Relaxed point defects in OsMg15Br6Cl26 (R-3m)

Each is one defect in a periodic cell, named by the atoms that it adds and removes. Nearby atoms may have rearranged, and its site needn't be the most stable one. Unless it was free, the lattice is the bulk crystal's, which may come from another functional.

Mg in place of one Br atom (Br5Cl26Mg16Os, charge -2, atomic moments summing to 1 μB), loosely relaxed in r2SCAN+rVV10:
48
Lattice="7.3015 4.2155 5.9271 -7.3015 4.2155 5.9271 0 -8.431 5.9271" pbc="T T T"
Mg -2.147 0.901 2.696
Cl -1.811 -3.064 4.51
Cl 1.932 -3.06 4.544
Cl -1.743 3.025 4.527
Cl -3.531 -0.007 4.57
Cl 3.64 0.065 4.642
Cl 1.85 3.138 4.634
Cl -0.023 0.028 4.663
Mg 0.001 -2.207 5.886
Mg 3.684 -2.025 5.933
Mg 1.83 1.025 5.991
Mg -1.78 1.02 6.157
Mg 5.355 1.502 6.225
Os 6.189 4.336 6.583
Cl 0.034 -4.22 7.221
Cl -1.812 -1.12 7.331
Cl 1.751 -1.118 7.293
Cl -3.6 2.108 7.28
Br 1.782 -7.333 7.382
Cl -0.013 2.141 7.36
Cl 3.377 1.906 7.542
Br -7.142 2.086 7.524
Br -7.113 -1.86 9.993
Br -5.278 -5.354 10.191
Cl 3.478 -2.035 10.282
Cl -3.543 -2.083 10.419
Cl -0.021 -2.135 10.445
Cl -1.797 1.089 10.466
Cl 1.821 1.059 10.458
Cl 0.081 4.171 10.453
Mg -5.477 -1.056 11.749
Mg -3.73 -4.183 11.82
Mg 0.056 -4.223 11.828
Mg 3.768 -4.062 11.788
Mg 5.65 -1.668 11.815
Mg -1.81 -1.037 11.815
Mg 1.851 -1.049 11.767
Mg 3.72 1.949 11.834
Mg 0.023 2.181 11.83
Mg 1.784 5.311 11.773
Cl -1.794 -3.219 13.108
Cl 3.699 -0.101 13.126
Cl -3.614 0.037 13.128
Cl 0.018 0.012 13.118
Cl 1.979 3.145 13.1
Cl 1.793 -3.121 13.171
Cl -1.81 3.215 13.154
Br -1.74 -1.146 16.09

Os in place of one Cl atom (Br6Cl25Mg15Os2, charge +1), loosely relaxed in r2SCAN+rVV10:
48
Lattice="7.3015 4.2155 5.9271 -7.3015 4.2155 5.9271 0 -8.431 5.9271" pbc="T T T"
Br -0.086 -1.864 1.581
Br 1.569 1.01 1.585
Cl -1.819 -3.069 4.549
Br -5.53 3.193 4.549
Cl 0.019 -0.009 4.598
Cl 1.75 3.112 4.55
Cl -3.576 0.11 4.855
Cl -1.883 3.043 4.857
Mg 0.029 -2.123 5.908
Mg 1.854 1.038 5.91
Mg -3.638 -2.096 6.023
Mg -0.003 4.199 6.026
Mg -1.651 0.953 6.096
Mg -5.261 1.19 6.339
Mg -3.662 3.963 6.34
Cl 0.152 -4.25 7.075
Cl 1.942 -1.121 7.129
Cl 3.759 1.996 7.076
Cl -1.719 -1.12 7.397
Cl 0.11 2.048 7.397
Os -5.163 2.981 8.491
Cl -5.304 1.124 10.16
Cl -3.624 4.033 10.16
Cl 3.601 -2.08 10.399
Cl -1.722 0.995 10.415
Cl 0.017 -2.198 10.489
Cl 1.912 1.084 10.487
Cl -3.574 -2.284 10.556
Cl 0.191 4.237 10.555
Mg -5.374 -1.108 11.603
Mg -1.729 5.207 11.599
Mg 3.584 -4.203 11.736
Mg 5.431 -0.999 11.736
Mg -3.521 2.033 11.731
Os 7.193 -4.152 11.809
Mg -1.779 -1.123 11.805
Mg 1.836 -1.06 11.815
Mg 0.084 2.102 11.804
Cl -3.668 -0.024 13.067
Cl 0.022 -0.013 13.144
Cl -1.813 3.189 13.067
Cl 1.844 -3.184 13.197
Cl 3.679 -0.004 13.195
Cl -1.782 -3.155 13.316
Br 5.392 -3.11 13.283
Cl 1.842 3.12 13.315
Br -1.797 -1.008 16.156
Br -0.028 2.065 16.157

Os in place of one Cl atom (Br6Cl25Mg15Os2, charge +3, atomic moments summing to 1.8 μB), loosely relaxed in r2SCAN+rVV10:
48
Lattice="7.3015 4.2155 5.9271 -7.3015 4.2155 5.9271 0 -8.431 5.9271" pbc="T T T"
Br -1.701 0.986 1.451
Cl 1.915 -3.004 4.478
Cl 3.553 -0.157 4.477
Br -5.426 3.134 4.473
Cl -1.738 -3.109 4.606
Cl 0.131 -0.073 4.581
Cl -3.529 0.028 4.571
Cl -1.796 3.047 4.585
Cl 1.823 3.06 4.611
Mg -1.65 0.952 5.845
Os -7.225 4.173 5.9
Mg -0.04 -2.119 6.131
Mg 1.812 1.097 6.14
Mg 3.75 -2.165 6.163
Cl 0.115 -4.283 7.243
Cl 3.767 2.045 7.249
Cl 1.863 -1.075 7.337
Cl -1.857 -0.978 7.333
Cl -0.083 2.095 7.337
Br -7.062 2.179 7.401
Br -5.42 5.037 7.414
Os -5.272 3.04 8.884
Cl -3.646 -1.969 10.366
Cl -0.129 4.145 10.369
Cl 0.018 -2.147 10.471
Cl 3.667 -2.116 10.489
Cl -1.867 1.074 10.527
Cl 1.867 1.059 10.466
Mg -3.475 -4.021 11.527
Mg 1.752 5.017 11.5
Mg -5.425 -0.963 11.719
Mg -1.885 5.183 11.724
Mg 3.606 -4.209 11.834
Mg 1.851 -1.067 11.818
Mg -1.754 -1.045 11.812
Mg 5.45 -1.016 11.834
Mg 0.025 2.039 11.811
Mg 0.048 -4.207 11.862
Mg 3.668 2.064 11.855
Cl 1.834 3.226 13.137
Cl -1.866 -3.2 13.15
Cl 1.837 -3.186 13.224
Cl -3.673 -0.098 13.215
Cl 0.024 -0.013 13.18
Cl 3.678 0.007 13.22
Cl -1.75 3.232 13.216
Br -1.728 -1.053 16.277
Br 0.045 2.023 16.272

Os in place of one Cl atom (Br6Cl25Mg15Os2, charge -1, atomic moments summing to 1.8 μB), loosely relaxed in r2SCAN+rVV10:
48
Lattice="7.3015 4.2155 5.9271 -7.3015 4.2155 5.9271 0 -8.431 5.9271" pbc="T T T"
Os 0.004 0.021 0.057
Br -0.004 -2.04 1.562
Br -1.786 1.047 1.572
Br 1.777 1.047 1.589
Os -0.002 -0.034 3.828
Br -0.007 -6.356 4.515
Br -5.518 3.202 4.503
Mg -1.623 0.955 5.643
Mg 0.005 -1.874 5.69
Mg 1.629 0.952 5.65
Mg -3.637 -2.089 5.922
Mg 3.64 -2.089 5.923
Mg -1.852 -5.163 5.981
Mg 1.847 -5.167 5.982
Mg -5.407 1.009 5.962
Mg 5.411 1.008 5.953
Mg -3.564 4.197 5.978
Mg 3.561 4.202 5.963
Cl 0.001 -4.072 7.213
Cl -1.855 -1.049 7.244
Cl -3.554 2.063 7.213
Cl 0.001 2.144 7.243
Cl 3.549 2.059 7.191
Cl 1.86 -1.054 7.255
Br 5.517 -5.225 10.426
Cl -1.825 -5.128 10.441
Cl 1.822 -5.127 10.439
Cl -3.539 4.155 10.439
Cl 3.544 4.159 10.444
Cl -0.005 -2.07 10.526
Cl -5.356 0.999 10.454
Cl 5.362 1.004 10.456
Cl -1.805 1.05 10.526
Cl 1.803 1.056 10.522
Cl -3.642 -2.093 10.585
Cl 3.643 -2.088 10.571
Cl 0.004 4.222 10.558
Mg 0 -4.219 11.842
Mg -1.816 -1.038 11.889
Mg 1.817 -1.038 11.878
Mg -0.001 2.117 11.87
Cl 0.005 0.018 13.242
Cl -1.825 3.144 13.248
Cl 1.825 3.142 13.247
Cl -1.786 -3.137 13.262
Cl 1.787 -3.134 13.255
Cl -3.613 0.035 13.266
Cl 3.606 0.034 13.265

Os in place of one Cl atom (Br6Cl25Mg15Os2, charge -3), loosely relaxed in r2SCAN+rVV10:
48
Lattice="7.3015 4.2155 5.9271 -7.3015 4.2155 5.9271 0 -8.431 5.9271" pbc="T T T"
Br 0.002 -2.032 1.481
Cl -3.604 0.138 4.547
Cl -1.833 3.07 4.51
Cl 1.849 -3.081 4.727
Cl -0.088 -0.111 4.745
Cl 3.733 -0.15 4.699
Mg -3.56 -2.011 5.824
Mg 1.858 -5.129 5.939
Mg -5.445 1.042 5.937
Mg -1.732 1.041 5.988
Mg 5.359 0.99 5.965
Mg 0.265 -1.776 6.584
Mg 3.341 -1.773 6.583
Cl -0.158 -4.367 7.181
Cl -3.627 2.156 7.264
Cl 3.644 2.214 7.301
Cl -0.044 2.257 7.347
Cl -2.077 -1 7.386
Mg 1.804 0.545 7.952
Os 1.801 -1.793 8.638
Cl -0.255 -2.355 10.134
Cl 3.86 -2.317 10.174
Cl 1.803 -5.282 10.304
Cl -1.73 1.061 10.337
Cl 1.842 1.679 10.313
Br -1.745 7.322 10.312
Cl -3.691 -2.138 10.391
Cl 5.386 1.085 10.359
Cl -0.017 4.334 10.489
Mg 1.831 -0.819 11.045
Mg 0.084 -4.266 11.627
Mg 3.512 -4.266 11.63
Mg -1.792 -1.038 11.558
Mg 5.435 -1.012 11.585
Mg -0.09 2.185 11.727
Mg -3.559 -4.195 11.795
Cl 0.146 -0.047 12.81
Cl 3.505 -0.027 12.838
Cl 1.804 -3.038 12.876
Cl -1.734 -3.15 13.046
Cl -3.462 -0.176 13.132
Br 5.473 -3.197 13.172
Cl 1.832 3.178 13.171
Br -5.503 -3.184 13.273
Cl -1.602 3.177 13.291
Br 1.826 -1.041 16.228
Br 0.092 2.02 16.194
Os 0.028 -0.025 17.709

Os in place of one Cl atom (Br6Cl25Mg15Os2, charge +2, atomic moments summing to 0.9 μB), loosely relaxed in r2SCAN+rVV10:
48
Lattice="7.3015 4.2155 5.9271 -7.3015 4.2155 5.9271 0 -8.431 5.9271" pbc="T T T"
Br 0.018 -1.902 1.599
Br 1.654 0.936 1.604
Br -5.492 3.171 4.536
Cl -1.787 -3.066 4.579
Cl 0.063 -0.037 4.615
Cl 1.764 3.081 4.578
Cl -3.57 0.1 4.799
Cl -1.871 3.043 4.802
Mg -3.642 -2.115 6.009
Mg -0.021 -2.101 6.024
Mg -1.632 0.942 6.018
Mg 1.813 1.068 6.022
Mg 0.012 4.211 6.011
Mg -5.419 1.05 6.082
Mg -3.619 4.167 6.086
Cl 0.156 -4.266 7.11
Cl 3.774 2.001 7.111
Cl 1.934 -1.117 7.19
Cl -1.778 -1.067 7.413
Cl 0.037 2.071 7.411
Os -5.091 2.941 8.543
Cl -5.292 1.157 10.174
Cl -3.651 4.011 10.177
Cl 3.616 -2.088 10.419
Cl -1.755 1.015 10.443
Cl -3.607 -2.231 10.511
Cl 0.015 -2.192 10.485
Cl 1.906 1.083 10.484
Cl 0.128 4.238 10.51
Mg -5.401 -1.023 11.577
Mg -1.813 5.189 11.577
Mg 3.582 -4.199 11.755
Os 7.264 -4.19 11.831
Mg -1.765 -1.103 11.809
Mg 1.839 -1.062 11.815
Mg 5.427 -1.001 11.755
Mg -3.521 2.034 11.835
Mg 0.074 2.08 11.808
Cl -3.686 -0.056 13.089
Cl -1.794 3.22 13.089
Cl 1.846 -3.183 13.209
Cl 0.022 -0.013 13.155
Cl 3.679 -0.006 13.207
Cl -1.813 -3.162 13.287
Br 5.451 -3.145 13.279
Cl 1.832 3.151 13.285
Br -1.768 -1.007 16.189
Br -0.014 2.039 16.191

Os in place of one Cl atom (Br6Cl25Mg15Os2, charge -2, atomic moments summing to 1 μB), loosely relaxed in r2SCAN+rVV10:
48
Lattice="7.3015 4.2155 5.9271 -7.3015 4.2155 5.9271 0 -8.431 5.9271" pbc="T T T"
Os -0.003 0.016 0.096
Br -0.035 -2.037 1.609
Br -1.845 1.079 1.557
Br 1.745 1.067 1.627
Os 0.257 -0.095 3.649
Br -0.022 -6.352 4.518
Br -5.538 3.208 4.528
Br 5.497 3.206 4.509
Mg -1.417 0.827 5.271
Mg -0.013 -1.821 5.51
Mg 1.601 0.95 5.552
Mg -3.621 -2.057 5.902
Mg 3.63 -2.088 5.918
Mg -0.014 4.184 5.913
Mg -1.863 -5.158 5.998
Mg 1.824 -5.168 6.017
Mg -5.39 1.041 6.046
Mg 5.404 1.019 6.009
Mg 3.554 4.216 5.997
Mg -3.588 4.162 6.055
Cl -0.017 -4.065 7.206
Cl 1.876 -1.072 7.233
Cl -1.855 -1.029 7.186
Cl -0.017 2.142 7.2
Cl 3.526 2.066 7.204
Cl -3.634 2.109 7.319
Cl 1.836 -5.032 10.429
Cl -5.293 0.931 10.436
Cl 5.295 0.951 10.421
Cl -3.44 4.127 10.44
Cl 3.506 4.203 10.444
Cl -1.873 -5.118 10.454
Cl -0.022 -2.059 10.544
Cl -1.784 1.032 10.55
Cl 1.783 1.06 10.536
Cl -3.656 -2.127 10.645
Cl 3.62 -2.074 10.587
Cl 0.023 4.242 10.63
Mg -1.825 -1.046 11.916
Mg 1.807 -1.032 11.898
Mg 0 2.118 11.901
Cl -1.783 -3.137 13.288
Cl 1.762 -3.115 13.279
Cl -3.608 0.027 13.291
Cl -0.001 0.014 13.274
Cl 3.591 0.058 13.274
Cl -1.814 3.122 13.285
Cl 1.833 3.125 13.276

Os in place of one Br atom (Br5Cl26Mg15Os2, charge +1), loosely relaxed in r2SCAN+rVV10:
48
Lattice="7.3015 4.2155 5.9271 -7.3015 4.2155 5.9271 0 -8.431 5.9271" pbc="T T T"
Os -0.395 0.232 0.544
Br -0.001 -2.039 1.542
Br 1.761 1.015 1.556
Os -1.77 0.978 1.989
Cl -3.398 0.053 4.206
Cl -1.73 2.983 4.259
Cl -1.784 -3.255 4.63
Cl 1.843 -3.17 4.576
Cl 0.091 -0.047 4.581
Cl 3.663 -0.013 4.571
Cl 1.921 3.171 4.629
Br -0.086 -6.436 4.664
Br 5.534 3.281 4.663
Mg -1.746 1.023 5.88
Mg 1.868 -5.17 6.003
Mg 0.023 -2.128 5.969
Mg 1.855 1.044 5.973
Mg 5.409 0.956 5.996
Mg -1.932 -5.287 6.242
Mg 3.596 4.305 6.219
Cl -3.616 2.085 7.067
Cl -1.866 -1.036 7.215
Cl -0.026 2.134 7.231
Cl 1.858 -1.075 7.305
Cl 0.06 -4.142 7.367
Cl 3.62 2.012 7.364
Cl -0.001 -2.12 10.414
Cl -1.853 1.067 10.424
Cl 1.843 1.063 10.408
Cl -0.05 4.238 10.447
Cl -3.697 -2.07 10.456
Cl 3.63 -2.095 10.618
Mg -3.596 -4.268 11.599
Mg 1.892 5.264 11.596
Mg 0.047 -4.225 11.747
Mg -1.817 -1.054 11.742
Mg 0.006 2.1 11.73
Mg 3.691 2.055 11.746
Mg 1.789 -1.034 11.812
Mg -3.634 2.099 11.862
Cl -1.868 -3.255 13.026
Cl 1.902 3.25 13.001
Cl -0.027 0.022 13.121
Cl -3.576 -0.016 13.218
Cl -1.767 3.1 13.217
Cl 1.668 -3.109 13.264
Cl 3.529 0.107 13.271
Br 1.772 -1.017 16.182

Os in place of one Br atom (Br5Cl26Mg15Os2, charge +3, atomic moments summing to 1.6 μB), loosely relaxed in r2SCAN+rVV10:
48
Lattice="7.3015 4.2155 5.9271 -7.3015 4.2155 5.9271 0 -8.431 5.9271" pbc="T T T"
Os -0.319 0.185 0.706
Br 0.049 -2.096 1.596
Br 1.84 1.004 1.596
Os -1.449 0.84 2.482
Cl -3.328 0.041 4.089
Cl -1.695 2.88 4.105
Cl -0.018 0.016 4.381
Cl -1.803 -3.188 4.538
Cl 1.859 3.154 4.534
Cl 1.801 -3.169 4.56
Cl 3.644 0.026 4.56
Br -0.111 -6.478 4.835
Br 5.553 3.337 4.834
Mg -1.783 1.033 5.949
Mg 1.926 -5.141 5.998
Mg 0.001 -2.177 5.953
Mg 5.414 0.904 5.997
Mg 1.885 1.089 5.954
Mg -1.922 -5.048 6.086
Mg 3.405 4.187 6.08
Cl -3.642 2.101 7.006
Cl -1.851 -1.049 7.17
Cl 1.772 -1.023 7.201
Cl -0.014 2.128 7.175
Cl 0.011 -4.193 7.37
Cl 3.635 2.089 7.37
Cl -3.714 -2.056 10.432
Cl 0.04 -2.127 10.422
Cl 1.863 1.029 10.424
Cl -1.861 1.075 10.401
Cl -0.077 4.246 10.432
Cl 3.713 -2.143 10.764
Mg -3.641 -4.236 11.561
Mg 1.84 5.277 11.568
Mg -1.81 -1.036 11.719
Mg -0.008 2.086 11.718
Mg 0.054 -4.186 11.771
Mg 3.651 2.039 11.778
Mg -3.634 2.099 11.826
Mg 1.77 -1.024 11.868
Cl -1.886 -3.287 12.969
Cl 1.905 3.277 12.968
Cl -0.041 0.024 13.139
Cl -3.576 0.009 13.224
Cl -1.796 3.094 13.224
Cl 1.711 -3.15 13.301
Cl 3.582 0.087 13.305
Br 1.688 -0.974 16.203

Os in place of one Br atom (Br5Cl26Mg15Os2, charge -1), loosely relaxed in r2SCAN+rVV10:
48
Lattice="7.3015 4.2155 5.9271 -7.3015 4.2155 5.9271 0 -8.431 5.9271" pbc="T T T"
Os -1.499 0.565 2.104
Cl -0.131 0.076 4.402
Cl -1.865 -3.131 4.525
Cl 1.884 -3.061 4.48
Cl -3.596 0.031 4.451
Cl 3.665 0.057 4.538
Cl -1.802 3.185 4.542
Cl 1.854 3.213 4.651
Mg -0.074 -2.146 5.788
Mg -1.856 1.077 5.934
Mg 1.824 1.105 5.87
Mg 5.495 1.05 6.031
Os -0.398 -7.994 6.202
Mg 3.759 4.312 6.387
Mg -1.791 -5.712 6.532
Cl 1.727 -1.028 7.133
Cl 0.05 -4.123 7.233
Cl -1.816 -1.032 7.221
Cl -3.627 2.108 7.249
Cl -0.026 2.093 7.256
Br 1.777 -7.265 7.354
Cl 3.554 1.954 7.353
Cl -3.565 -2.069 10.43
Cl -1.803 1.05 10.415
Br 5.495 -5.145 10.492
Cl 0.034 -2.109 10.491
Cl 1.828 0.99 10.46
Cl -0.027 4.154 10.465
Cl 3.671 -2.126 10.71
Mg -5.472 -0.956 11.703
Mg -3.648 -4.198 11.771
Mg 0.01 -4.202 11.845
Mg -1.807 -1.035 11.802
Mg 3.701 2.032 11.766
Mg -3.652 2.129 11.772
Mg 0.011 2.088 11.808
Mg 1.79 5.268 11.826
Mg 1.861 -1.067 11.909
Cl -3.646 0.033 13.132
Cl 1.936 3.083 13.075
Cl -1.853 -3.145 13.178
Cl -0.013 0.003 13.169
Cl -1.892 3.052 13.158
Cl 1.681 -3.149 13.324
Cl 3.646 0.037 13.276
Br 0.047 5.909 13.56
Br 0.11 2.234 16.069
Br 1.768 -1.016 16.302

Os in place of one Br atom (Br5Cl26Mg15Os2, charge -3), loosely relaxed in r2SCAN+rVV10:
48
Lattice="7.3015 4.2155 5.9271 -7.3015 4.2155 5.9271 0 -8.431 5.9271" pbc="T T T"
Os -0.787 0.465 1.612
Os -2.36 1.354 2.86
Br 0.005 -6.112 4.311
Br 5.286 3.052 4.31
Cl -1.806 -3.045 4.481
Cl 0.312 -0.177 4.514
Cl 1.732 3.093 4.486
Mg -1.707 0.985 5.457
Mg 0.018 -2.169 5.841
Mg 1.89 1.071 5.842
Mg -1.602 -5.774 6.456
Mg 4.2 4.274 6.461
Cl -3.515 2.028 6.979
Cl -1.822 -0.955 7.076
Cl -0.083 2.058 7.074
Cl 0.107 -4.079 7.304
Cl 1.863 -1.075 7.287
Cl 3.589 1.942 7.308
Br -7.261 2.068 7.403
Br -5.418 5.26 7.408
Cl -1.837 -4.959 10.256
Cl 3.375 4.067 10.255
Cl -3.601 -2.016 10.419
Cl 0.047 -2.041 10.433
Cl -1.797 1.038 10.442
Cl 1.794 0.981 10.434
Cl -0.054 4.126 10.418
Cl -5.367 1.06 10.459
Cl -3.601 4.118 10.457
Cl 3.728 -2.15 10.731
Mg -3.689 -4.211 11.696
Mg 0.04 -4.222 11.697
Mg 3.682 2.078 11.695
Mg 1.803 5.297 11.692
Mg -5.512 -1.07 11.789
Mg -1.798 -1.064 11.812
Mg 0.021 2.088 11.81
Mg -1.829 5.308 11.787
Mg 1.912 -1.103 11.913
Mg -3.633 2.099 11.851
Cl -1.817 -3.193 13.082
Cl 1.853 3.167 13.082
Cl 1.648 -3.212 13.173
Cl -3.612 0.006 13.157
Cl 0.002 -0.001 13.159
Cl 3.614 0.181 13.169
Cl -1.809 3.126 13.158
Br 1.921 -1.107 16.062

Os in place of one Br atom (Br5Cl26Mg15Os2, charge +2, atomic moments summing to 1 μB), loosely relaxed in r2SCAN+rVV10:
48
Lattice="7.3015 4.2155 5.9271 -7.3015 4.2155 5.9271 0 -8.431 5.9271" pbc="T T T"
Os -0.401 0.219 0.625
Br 0.016 -2.03 1.592
Br 1.758 1.003 1.586
Os -1.708 0.988 2.172
Cl -3.309 0.063 4.05
Cl -1.702 2.863 4.072
Cl -1.788 -3.252 4.62
Cl 1.829 -3.173 4.589
Cl 0.115 -0.064 4.576
Cl 3.663 0.004 4.591
Cl 1.927 3.172 4.619
Br 5.54 3.325 4.746
Br -0.105 -6.462 4.755
Mg -1.719 0.997 5.861
Mg 1.894 -5.152 6.014
Mg 0.027 -2.139 5.991
Mg 5.408 0.941 6.014
Mg 1.866 1.047 5.993
Mg -1.957 -5.21 6.204
Mg 3.533 4.299 6.204
Cl -3.6 2.078 6.975
Cl -1.88 -1.04 7.196
Cl -0.036 2.149 7.199
Cl 1.855 -1.072 7.317
Cl 0.034 -4.186 7.379
Cl 3.639 2.064 7.381
Cl -3.722 -2.066 10.437
Cl 0.008 -2.13 10.403
Cl -1.864 1.076 10.414
Cl 1.851 1.059 10.407
Cl -0.071 4.257 10.441
Cl 3.653 -2.108 10.672
Mg -3.645 -4.251 11.568
Mg 1.846 5.291 11.583
Mg -1.82 -1.047 11.716
Mg -0.005 2.099 11.716
Mg 0.089 -4.199 11.763
Mg 1.766 -1.022 11.817
Mg 3.679 2.017 11.773
Mg -3.633 2.097 11.871
Cl -1.88 -3.297 12.958
Cl 1.915 3.277 12.961
Cl -0.041 0.024 13.116
Cl -3.565 -0.025 13.231
Cl -1.762 3.103 13.23
Cl 1.675 -3.101 13.29
Cl 3.522 0.095 13.295
Br 1.74 -1.006 16.16

Os in place of one Br atom (Br5Cl26Mg15Os2, charge -2, atomic moments summing to 0.8 μB), loosely relaxed in r2SCAN+rVV10:
48
Lattice="7.3015 4.2155 5.9271 -7.3015 4.2155 5.9271 0 -8.431 5.9271" pbc="T T T"
Br -0.006 -2.108 1.495
Br 1.822 1.061 1.497
Os -0.888 0.518 1.574
Os -2.386 1.365 2.862
Cl -1.795 -3.097 4.512
Cl 0.272 -0.153 4.52
Cl 1.788 3.11 4.518
Mg -1.692 0.978 5.549
Mg 0.03 -2.171 5.857
Mg 1.897 1.061 5.859
Mg -1.658 -5.683 6.323
Mg 4.092 4.278 6.317
Cl -3.52 2.033 6.999
Cl -1.821 -0.974 7.108
Cl -0.066 2.067 7.107
Cl 0.099 -4.104 7.301
Cl 1.867 -1.078 7.28
Cl 3.606 1.966 7.301
Cl -1.831 -5.012 10.257
Br -7.293 -1.956 10.261
Cl 3.42 4.09 10.259
Br -1.951 7.293 10.259
Cl 0.048 -2.069 10.436
Cl -3.602 -2.037 10.431
Cl -1.793 1.035 10.442
Cl 1.818 0.992 10.435
Cl -0.037 4.137 10.429
Cl -5.377 1.062 10.451
Cl -3.607 4.127 10.451
Cl 3.716 -2.144 10.664
Mg -3.711 -4.2 11.717
Mg 0.068 -4.225 11.725
Mg 3.698 2.054 11.722
Mg 1.781 5.314 11.717
Mg -5.497 -1.051 11.783
Mg -1.794 -1.063 11.81
Mg -3.627 2.094 11.842
Mg 0.024 2.085 11.808
Mg -1.836 5.285 11.782
Mg 1.893 -1.092 11.872
Cl -1.816 -3.21 13.081
Cl 1.871 3.175 13.08
Cl 1.729 -3.21 13.173
Cl -3.608 0.001 13.156
Cl 0.014 -0.007 13.154
Cl 3.649 0.11 13.171
Cl -1.803 3.124 13.155
Br 1.935 -1.117 16.059

Os in place of one Br atom (Br5Cl26Mg15Os2, charge -4, atomic moments summing to 0.8 μB), loosely relaxed in r2SCAN+rVV10:
48
Lattice="7.3015 4.2155 5.9271 -7.3015 4.2155 5.9271 0 -8.431 5.9271" pbc="T T T"
Os -0.68 0.408 1.631
Os -2.281 1.304 2.908
Br -0.004 -6.027 4.277
Br 5.218 3.015 4.282
Cl -1.814 -2.996 4.453
Cl 0.402 -0.227 4.517
Cl 1.686 3.074 4.458
Mg -1.672 0.969 5.425
Mg 0.015 -2.175 5.829
Mg 1.895 1.079 5.834
Mg -1.543 -5.852 6.548
Mg 4.309 4.257 6.546
Cl -3.534 2.038 6.964
Cl -1.824 -0.952 7.064
Cl -0.085 2.057 7.068
Cl 0.129 -4.056 7.305
Cl 1.88 -1.085 7.315
Cl 3.587 1.912 7.309
Br -7.226 1.997 7.417
Br -5.337 5.268 7.418
Cl -1.874 -4.824 10.21
Cl 3.23 4.031 10.199
Cl -3.616 -1.961 10.411
Cl 0.053 -2.005 10.43
Cl 1.764 0.954 10.43
Cl -0.112 4.111 10.409
Cl -1.804 1.04 10.451
Cl -5.342 1.054 10.473
Cl -3.583 4.099 10.474
Cl 3.734 -2.154 10.741
Mg -3.697 -4.212 11.65
Mg 1.799 5.308 11.645
Mg 0.005 -4.21 11.663
Mg 3.652 2.103 11.655
Mg -5.528 -1.091 11.8
Mg -1.799 -1.069 11.811
Mg 0.025 2.09 11.809
Mg -1.815 5.324 11.8
Mg -3.638 2.099 11.873
Mg 1.95 -1.126 11.966
Cl -1.82 -3.172 13.087
Cl 1.836 3.159 13.083
Cl 1.594 -3.224 13.174
Cl -3.601 0.014 13.165
Cl -0.012 0.007 13.159
Cl 3.604 0.23 13.166
Cl -1.812 3.111 13.165
Br 1.808 -1.04 16.091

One interstitial Mg atom (Br12Cl52Mg31Os2, charge +2), relaxed in r2SCAN+rVV10:
97
Lattice="7.3015 -4.2155 11.8543 -7.3015 -4.2155 11.8543 0 -8.431 -11.8543" pbc="T T T"
Cl -0.04 -8.414 -7.261
Mg 1.819 -7.376 -5.9
Cl 1.794 -9.51 -4.569
Cl -0.023 -6.329 -4.559
Cl -1.832 -9.583 -4.488
Mg -1.82 -11.58 -2.971
Cl -0.087 -10.592 -1.452
Cl -3.53 -10.582 -1.448
Cl 3.602 -10.516 -1.372
Cl -1.841 -7.42 -1.372
Cl 1.823 -7.398 -1.381
Cl 0 -4.26 -1.378
Os -7.295 -12.639 -0.005
Mg 1.909 -9.428 0.028
Mg 5.44 -9.442 -0.019
Mg -0.006 -6.33 -0.043
Mg 3.649 -6.331 -0.018
Mg 1.832 -3.228 -0.026
Mg 0.039 -12.678 0.104
Mg -1.831 -9.431 0.075
Cl 1.797 -11.545 1.349
Cl 0.025 -8.458 1.317
Cl -3.673 -8.438 1.349
Cl -1.837 -5.311 1.344
Cl 1.826 -5.302 1.338
Cl -1.811 -11.586 1.351
Cl 3.663 -8.398 1.386
Br -5.513 -11.58 1.48
Br 5.508 -11.612 1.471
Br 0.004 -2.072 1.47
Br -1.795 -9.454 4.442
Br 1.791 -9.464 4.444
Br 0.025 -6.344 4.428
Cl 5.496 -9.45 4.527
Cl 3.725 -6.336 4.524
Cl -3.683 -12.669 4.567
Cl 0.01 -12.683 4.575
Cl 3.702 -12.642 4.566
Cl -5.512 -9.493 4.57
Cl -3.712 -6.288 4.567
Cl 1.827 -3.178 4.56
Cl -1.829 -3.139 4.558
Mg -1.863 -5.283 5.813
Mg 1.97 -5.288 5.841
Mg 0.046 -2.078 5.838
Mg -3.638 -14.751 5.935
Mg -1.855 -11.639 5.931
Mg 1.839 -11.625 5.939
Mg 5.481 -11.483 5.882
Mg -3.716 -8.454 5.937
Os 0.002 -8.413 5.917
Mg 3.705 -8.432 5.936
Mg 7.293 -8.43 5.931
Cl -1.829 -13.731 7.294
Cl 1.867 -13.743 7.27
Cl -3.691 -10.555 7.291
Cl 3.692 -10.564 7.286
Cl 5.497 -7.368 7.285
Cl -5.503 -7.345 7.278
Cl 3.653 -4.211 7.28
Br 0 -10.474 7.409
Br -1.796 -7.363 7.388
Br 1.78 -7.369 7.41
Cl -3.565 -4.139 7.364
Cl -0.099 -4.128 7.358
Br 0.024 -14.789 10.367
Br -5.486 -5.234 10.374
Cl -1.807 -5.156 10.404
Br 5.52 -5.241 10.361
Cl -1.832 -11.574 10.49
Cl 1.822 -11.59 10.492
Cl 3.62 -8.45 10.474
Cl -3.617 -8.439 10.489
Cl -0.027 -8.418 10.519
Cl 1.763 -5.257 10.501
Mg 3.641 -10.527 11.832
Mg 5.445 -7.428 11.835
Mg 3.609 -4.218 11.83
Mg 1.727 -13.586 11.929
Mg -0.011 -10.528 11.86
Mg -1.825 -7.504 11.934
Mg 1.819 -7.393 11.854
Mg -3.651 -4.256 11.952
Cl -0.056 -12.589 13.247
Cl 1.821 -9.491 13.209
Cl -3.596 -6.359 13.199
Cl -0.047 -6.339 13.219
Cl 3.609 -6.335 13.19
Cl -1.837 -9.536 13.259
Cl -0.042 -10.57 16.363
Cl -1.829 -7.38 16.414
Cl 1.833 -7.42 16.402
Mg 1.711 -9.543 17.686
Mg 3.603 -6.301 17.665
Mg -1.814 -9.484 17.766
Mg -0.013 -6.33 17.769
Cl 0.025 -8.443 19.106
